Relaxed structures from a DFT study of Si2Cl6 adsorbed on Ru(0001), with a quarter layer of O in hcp hollows (2×2)

They can include metastable forms and reference structures, such as a clean host or a free molecule. Learned potentials proposed many of the starting structures, and made any amorphous part.

A slab (Cl6O4Ru64Si2), relaxed in r2SCAN+rVV10 with the first 32 atoms held:
76
Lattice="10.788 0 0 -5.394 9.3427 0 0 0 28" pbc="T T F"
Ru 0 1.557 5
Ru 2.697 1.557 5
Ru 5.394 1.557 5
Ru 8.091 1.557 5
Ru -1.349 3.893 5
Ru 1.349 3.893 5
Ru 4.045 3.893 5
Ru 6.743 3.893 5
Ru -2.697 6.229 5
Ru 0 6.229 5
Ru 2.697 6.229 5
Ru 5.394 6.229 5
Ru -4.045 8.564 5
Ru -1.349 8.564 5
Ru 1.349 8.564 5
Ru 4.045 8.564 5
Ru 1.349 0.779 7.126
Ru 4.045 0.779 7.126
Ru 6.743 0.779 7.126
Ru 9.44 0.779 7.126
Ru 0 3.114 7.126
Ru 2.697 3.114 7.126
Ru 5.394 3.114 7.126
Ru 8.091 3.114 7.126
Ru -1.349 5.45 7.126
Ru 1.349 5.45 7.126
Ru 4.045 5.45 7.126
Ru 6.743 5.45 7.126
Ru -2.697 7.786 7.126
Ru 0 7.786 7.126
Ru 2.697 7.786 7.126
Ru 5.394 7.786 7.126
Ru 5.401 1.549 9.21
Ru 0.007 1.556 9.225
Ru -2.685 6.228 9.218
Ru 2.701 6.225 9.214
Ru 2.713 1.534 9.259
Ru 8.092 1.535 9.264
Ru -1.33 3.908 9.256
Ru 1.332 3.907 9.253
Ru 4.067 3.903 9.281
Ru 6.728 3.9 9.277
Ru 0.003 6.2 9.277
Ru 5.397 6.211 9.276
Ru -4.019 8.566 9.254
Ru -1.367 8.576 9.277
Ru 1.373 8.573 9.283
Ru 4.034 8.571 9.255
Ru 1.4 0.762 11.308
Ru 9.398 0.774 11.314
Ru -0.009 3.143 11.317
Ru 2.684 3.108 11.296
Ru 8.112 3.102 11.269
Ru 1.26 5.41 11.347
Ru -0.001 7.784 11.283
Ru 5.391 7.814 11.287
Ru 3.978 0.727 11.353
Ru 6.826 0.732 11.36
Ru 5.409 3.201 11.359
Ru -1.259 5.393 11.358
Ru 4.136 5.399 11.359
Ru 6.674 5.395 11.359
Ru -2.688 7.878 11.357
Ru 2.685 7.877 11.357
O 5.399 1.541 12.48
O -2.674 6.226 12.47
O 2.682 6.214 12.454
O 0.248 1.654 12.92
Cl 5.18 7.899 13.594
Cl 2.657 3.18 13.834
Si 0.903 2.076 14.335
Cl -2.321 8.58 14.958
Cl -0.345 3.343 15.316
Si 1.755 0.504 15.848
Cl -5.079 8.845 16.86
Cl 2.78 1.667 17.177

A slab (Cl6O4Ru64Si2), relaxed in r2SCAN+rVV10 with the first 32 atoms held:
76
Lattice="10.788 0 0 -5.394 9.3427 0 0 0 28" pbc="T T F"
Ru 0 1.557 5
Ru 2.697 1.557 5
Ru 5.394 1.557 5
Ru 8.091 1.557 5
Ru -1.349 3.893 5
Ru 1.349 3.893 5
Ru 4.045 3.893 5
Ru 6.743 3.893 5
Ru -2.697 6.229 5
Ru 0 6.229 5
Ru 2.697 6.229 5
Ru 5.394 6.229 5
Ru -4.045 8.564 5
Ru -1.349 8.564 5
Ru 1.349 8.564 5
Ru 4.045 8.564 5
Ru 1.349 0.779 7.126
Ru 4.045 0.779 7.126
Ru 6.743 0.779 7.126
Ru 9.44 0.779 7.126
Ru 0 3.114 7.126
Ru 2.697 3.114 7.126
Ru 5.394 3.114 7.126
Ru 8.091 3.114 7.126
Ru -1.349 5.45 7.126
Ru 1.349 5.45 7.126
Ru 4.045 5.45 7.126
Ru 6.743 5.45 7.126
Ru -2.697 7.786 7.126
Ru 0 7.786 7.126
Ru 2.697 7.786 7.126
Ru 5.394 7.786 7.126
Ru 5.393 1.543 9.222
Ru 0.013 1.554 9.237
Ru -1.322 3.904 9.238
Ru 1.328 3.917 9.239
Ru -2.691 6.235 9.215
Ru 2.705 6.227 9.224
Ru 5.398 6.198 9.243
Ru 4.017 8.576 9.241
Ru 2.695 1.531 9.264
Ru 8.088 1.529 9.258
Ru 4.075 3.9 9.25
Ru 6.729 3.897 9.253
Ru 0.008 6.2 9.27
Ru -4.038 8.582 9.268
Ru -1.368 8.569 9.288
Ru 1.368 8.567 9.264
Ru 6.854 0.717 11.34
Ru 9.333 0.745 11.33
Ru 2.7 3.135 11.274
Ru 8.1 3.125 11.255
Ru -0.008 3.22 11.323
Ru 5.415 3.214 11.333
Ru 4.136 5.401 11.319
Ru 6.665 5.383 11.325
Ru -0.007 7.799 11.328
Ru 5.375 7.779 11.265
Ru 2.714 7.859 11.333
Ru 1.394 0.762 11.41
Ru 3.993 0.765 11.382
Ru -1.252 5.402 11.4
Ru 1.367 5.417 11.371
Ru -2.734 7.844 11.381
O 5.527 1.588 12.449
O -0.134 1.633 12.455
O -2.742 6.136 12.462
O 2.931 6.301 12.789
Cl 2.766 1.804 13.296
Cl -4.462 8.258 13.378
Si -0.043 5.748 13.474
Cl -0.502 7.89 13.785
Si 2.172 6.064 14.243
Cl -1.033 4.735 14.982
Cl 3.036 4.498 15.209
Cl 2.534 7.734 15.364

A slab (Cl6O4Ru64Si2), relaxed in rev-vdW-DF2 with the first 32 atoms held:
76
Lattice="10.8452 0 0 -5.4226 9.3922 0 0 0 28.1484" pbc="T T F"
Ru 0 1.565 5.027
Ru 2.711 1.565 5.027
Ru 5.423 1.565 5.027
Ru 8.134 1.565 5.027
Ru -1.356 3.914 5.027
Ru 1.356 3.914 5.027
Ru 4.066 3.914 5.027
Ru 6.779 3.914 5.027
Ru -2.711 6.262 5.027
Ru 0 6.262 5.027
Ru 2.711 6.262 5.027
Ru 5.423 6.262 5.027
Ru -4.066 8.609 5.027
Ru -1.356 8.609 5.027
Ru 1.356 8.609 5.027
Ru 4.066 8.609 5.027
Ru 1.356 0.783 7.164
Ru 4.066 0.783 7.164
Ru 6.779 0.783 7.164
Ru 9.49 0.783 7.164
Ru 0 3.131 7.164
Ru 2.711 3.131 7.164
Ru 5.423 3.131 7.164
Ru 8.134 3.131 7.164
Ru -1.356 5.479 7.164
Ru 1.356 5.479 7.164
Ru 4.066 5.479 7.164
Ru 6.779 5.479 7.164
Ru -2.711 7.827 7.164
Ru 0 7.827 7.164
Ru 2.711 7.827 7.164
Ru 5.423 7.827 7.164
Ru 2.712 1.549 9.318
Ru 8.141 1.544 9.318
Ru 0.003 1.56 9.25
Ru 5.423 1.57 9.274
Ru -1.331 3.921 9.31
Ru 1.329 3.925 9.322
Ru 4.089 3.911 9.323
Ru 6.751 3.928 9.307
Ru 0.009 6.235 9.3
Ru 5.443 6.245 9.319
Ru -2.708 6.263 9.283
Ru 2.722 6.255 9.259
Ru -4.042 8.617 9.311
Ru -1.373 8.626 9.308
Ru 1.381 8.616 9.31
Ru 4.049 8.623 9.309
Ru 5.427 7.829 11.327
Ru 1.431 0.725 11.398
Ru 3.978 0.732 11.392
Ru 6.872 0.727 11.397
Ru 9.42 0.74 11.406
Ru 2.712 3.14 11.384
Ru 8.127 3.137 11.352
Ru -0.013 3.178 11.447
Ru -1.279 5.451 11.399
Ru 1.313 5.468 11.42
Ru 4.134 5.458 11.387
Ru 0.015 7.827 11.358
Ru -2.708 7.933 11.399
Ru 2.733 7.916 11.4
Ru 5.419 3.205 11.461
Ru 6.718 5.463 11.469
O 5.397 1.47 12.528
O 0.009 1.463 12.563
O -2.64 6.35 12.556
O 2.763 6.305 12.573
Cl 6.911 3.837 13.37
Si 0.529 4.242 13.561
Cl 2.532 3.291 13.887
Cl 0.069 7.983 13.864
Si 0.7 6.219 14.937
Cl -0.636 3.197 14.973
Cl 2.569 6.624 15.68
Cl -0.606 6.279 16.522

A slab (Cl6O4Ru64Si2), relaxed in vdW-DF2 with the first 32 atoms held:
76
Lattice="11.1785 0 0 -5.5893 9.6809 0 0 0 29.0136" pbc="T T F"
Ru 0 1.613 5.181
Ru 2.795 1.613 5.181
Ru 5.589 1.613 5.181
Ru 8.384 1.613 5.181
Ru -1.398 4.034 5.181
Ru 1.398 4.034 5.181
Ru 4.191 4.034 5.181
Ru 6.987 4.034 5.181
Ru -2.795 6.455 5.181
Ru 0 6.455 5.181
Ru 2.795 6.455 5.181
Ru 5.589 6.455 5.181
Ru -4.191 8.874 5.181
Ru -1.398 8.874 5.181
Ru 1.398 8.874 5.181
Ru 4.191 8.874 5.181
Ru 1.398 0.807 7.384
Ru 4.191 0.807 7.384
Ru 6.987 0.807 7.384
Ru 9.782 0.807 7.384
Ru 0 3.227 7.384
Ru 2.795 3.227 7.384
Ru 5.589 3.227 7.384
Ru 8.384 3.227 7.384
Ru -1.398 5.647 7.384
Ru 1.398 5.647 7.384
Ru 4.191 5.647 7.384
Ru 6.987 5.647 7.384
Ru -2.795 8.068 7.384
Ru 0 8.068 7.384
Ru 2.795 8.068 7.384
Ru 5.589 8.068 7.384
Ru -2.786 6.461 9.54
Ru 2.791 6.456 9.543
Ru 0.007 1.604 9.576
Ru 2.808 1.6 9.567
Ru 5.595 1.605 9.551
Ru 8.387 1.591 9.593
Ru 4.201 4.05 9.624
Ru -1.383 4.051 9.596
Ru 1.377 4.058 9.603
Ru 6.961 4.052 9.609
Ru 0.007 6.421 9.617
Ru 5.588 6.438 9.616
Ru -4.178 8.87 9.577
Ru -1.411 8.89 9.602
Ru 1.434 8.887 9.614
Ru 4.166 8.88 9.593
Ru 1.467 0.752 11.691
Ru 9.77 0.805 11.746
Ru 2.757 3.195 11.692
Ru 8.367 3.242 11.678
Ru -0.035 3.255 11.724
Ru -2.795 8.138 11.743
Ru 0.003 8.073 11.676
Ru 5.594 8.114 11.671
Ru 4.12 0.748 11.79
Ru 7.107 0.743 11.763
Ru 5.582 3.346 11.759
Ru -1.298 5.606 11.768
Ru 1.299 5.602 11.778
Ru 4.278 5.608 11.783
Ru 6.88 5.622 11.77
Ru 2.798 8.178 11.78
O 5.668 1.617 12.854
O -2.781 6.452 12.89
O 2.79 6.462 12.899
O -0.637 1.96 13.511
Cl 2.595 1.84 13.82
Cl 8.102 3.42 14.547
Si 9.845 2.239 14.945
Cl 0.903 5.067 15.522
Cl 9.21 0.478 15.841
Si -0.017 3.47 16.481
Cl 1.425 2.253 17.33
Cl -1.256 4.202 17.973

A slab (Cl6O4Ru64Si2), relaxed in rev-vdW-DF2 with the first 32 atoms held:
76
Lattice="10.8452 0 0 -5.4226 9.3922 0 0 0 28.1484" pbc="T T F"
Ru 0 1.565 5.027
Ru 2.711 1.565 5.027
Ru 5.423 1.565 5.027
Ru 8.134 1.565 5.027
Ru -1.356 3.914 5.027
Ru 1.356 3.914 5.027
Ru 4.066 3.914 5.027
Ru 6.779 3.914 5.027
Ru -2.711 6.262 5.027
Ru 0 6.262 5.027
Ru 2.711 6.262 5.027
Ru 5.423 6.262 5.027
Ru -4.066 8.609 5.027
Ru -1.356 8.609 5.027
Ru 1.356 8.609 5.027
Ru 4.066 8.609 5.027
Ru 1.356 0.783 7.164
Ru 4.066 0.783 7.164
Ru 6.779 0.783 7.164
Ru 9.49 0.783 7.164
Ru 0 3.131 7.164
Ru 2.711 3.131 7.164
Ru 5.423 3.131 7.164
Ru 8.134 3.131 7.164
Ru -1.356 5.479 7.164
Ru 1.356 5.479 7.164
Ru 4.066 5.479 7.164
Ru 6.779 5.479 7.164
Ru -2.711 7.827 7.164
Ru 0 7.827 7.164
Ru 2.711 7.827 7.164
Ru 5.423 7.827 7.164
Ru 2.714 1.54 9.306
Ru 0.005 1.56 9.291
Ru 5.419 1.553 9.257
Ru 8.135 1.556 9.316
Ru -1.345 3.913 9.3
Ru 1.342 3.925 9.322
Ru 4.087 3.922 9.315
Ru 6.754 3.919 9.314
Ru 0.019 6.248 9.294
Ru 5.422 6.234 9.299
Ru -2.702 6.27 9.284
Ru 2.727 6.255 9.279
Ru -4.056 8.628 9.306
Ru -1.361 8.631 9.3
Ru 1.378 8.603 9.309
Ru 4.045 8.62 9.307
Ru -1.32 5.486 11.325
Ru -0.02 7.832 11.316
Ru 1.413 0.744 11.433
Ru 4.02 0.743 11.444
Ru 6.869 0.717 11.387
Ru 9.379 0.73 11.386
Ru 2.725 3.112 11.357
Ru -0.017 3.201 11.405
Ru 8.119 3.155 11.379
Ru 4.122 5.448 11.407
Ru 1.321 5.462 11.419
Ru 6.801 5.526 11.373
Ru -2.704 7.835 11.357
Ru 5.423 7.828 11.35
Ru 2.704 7.914 11.406
Ru 5.423 3.204 11.45
O -0.103 1.525 12.518
O 5.518 1.48 12.556
O 2.759 6.301 12.57
O -2.917 6.592 13.056
Cl 2.683 1.654 13.354
Cl 0.014 4.745 13.363
Si 5.929 4.2 13.548
Cl 7.89 3.155 13.891
Cl 5.342 7.886 13.894
Si 6.769 6.308 14.173
Cl 4.779 3.619 15.188
Cl -3.377 6.555 16.087

A slab (Cl6O4Ru64Si2), relaxed in vdW-DF2 with the first 32 atoms held:
76
Lattice="11.1785 0 0 -5.5893 9.6809 0 0 0 29.0136" pbc="T T F"
Ru 0 1.613 5.181
Ru 2.795 1.613 5.181
Ru 5.589 1.613 5.181
Ru 8.384 1.613 5.181
Ru -1.398 4.034 5.181
Ru 1.398 4.034 5.181
Ru 4.191 4.034 5.181
Ru 6.987 4.034 5.181
Ru -2.795 6.455 5.181
Ru 0 6.455 5.181
Ru 2.795 6.455 5.181
Ru 5.589 6.455 5.181
Ru -4.191 8.874 5.181
Ru -1.398 8.874 5.181
Ru 1.398 8.874 5.181
Ru 4.191 8.874 5.181
Ru 1.398 0.807 7.384
Ru 4.191 0.807 7.384
Ru 6.987 0.807 7.384
Ru 9.782 0.807 7.384
Ru 0 3.227 7.384
Ru 2.795 3.227 7.384
Ru 5.589 3.227 7.384
Ru 8.384 3.227 7.384
Ru -1.398 5.647 7.384
Ru 1.398 5.647 7.384
Ru 4.191 5.647 7.384
Ru 6.987 5.647 7.384
Ru -2.795 8.068 7.384
Ru 0 8.068 7.384
Ru 2.795 8.068 7.384
Ru 5.589 8.068 7.384
Ru 5.578 1.609 9.544
Ru 0.007 1.609 9.578
Ru 2.799 1.581 9.602
Ru 8.383 1.604 9.604
Ru -1.388 4.027 9.581
Ru 1.383 4.046 9.61
Ru 4.218 4.037 9.602
Ru 6.953 4.033 9.608
Ru 0.021 6.44 9.573
Ru 2.806 6.447 9.562
Ru 5.586 6.424 9.578
Ru -2.783 6.466 9.568
Ru -4.179 8.896 9.596
Ru -1.41 8.899 9.591
Ru 1.418 8.869 9.594
Ru 4.164 8.887 9.595
Ru 7.079 0.736 11.735
Ru 9.65 0.744 11.737
Ru 2.816 3.204 11.697
Ru -0.017 3.308 11.746
Ru 8.373 3.25 11.714
Ru -1.349 5.648 11.655
Ru 4.262 5.616 11.738
Ru 7.008 5.701 11.685
Ru -2.789 8.079 11.718
Ru -0.03 8.067 11.654
Ru 5.581 8.07 11.679
Ru 4.131 0.747 11.8
Ru 1.468 0.754 11.795
Ru 1.347 5.625 11.763
Ru 2.779 8.177 11.756
Ru 5.607 3.363 11.882
O -0.11 1.571 12.848
O 5.675 1.521 12.896
O 2.848 6.487 12.893
O -3.147 6.751 13.45
Cl 2.739 1.772 13.824
Cl 0.005 4.923 13.818
Si 6.169 4.252 14.108
Cl 8.152 3.225 14.392
Cl 5.464 7.984 14.466
Si 6.977 6.443 14.665
Cl 5.01 3.636 15.751
Cl -3.369 6.698 16.544
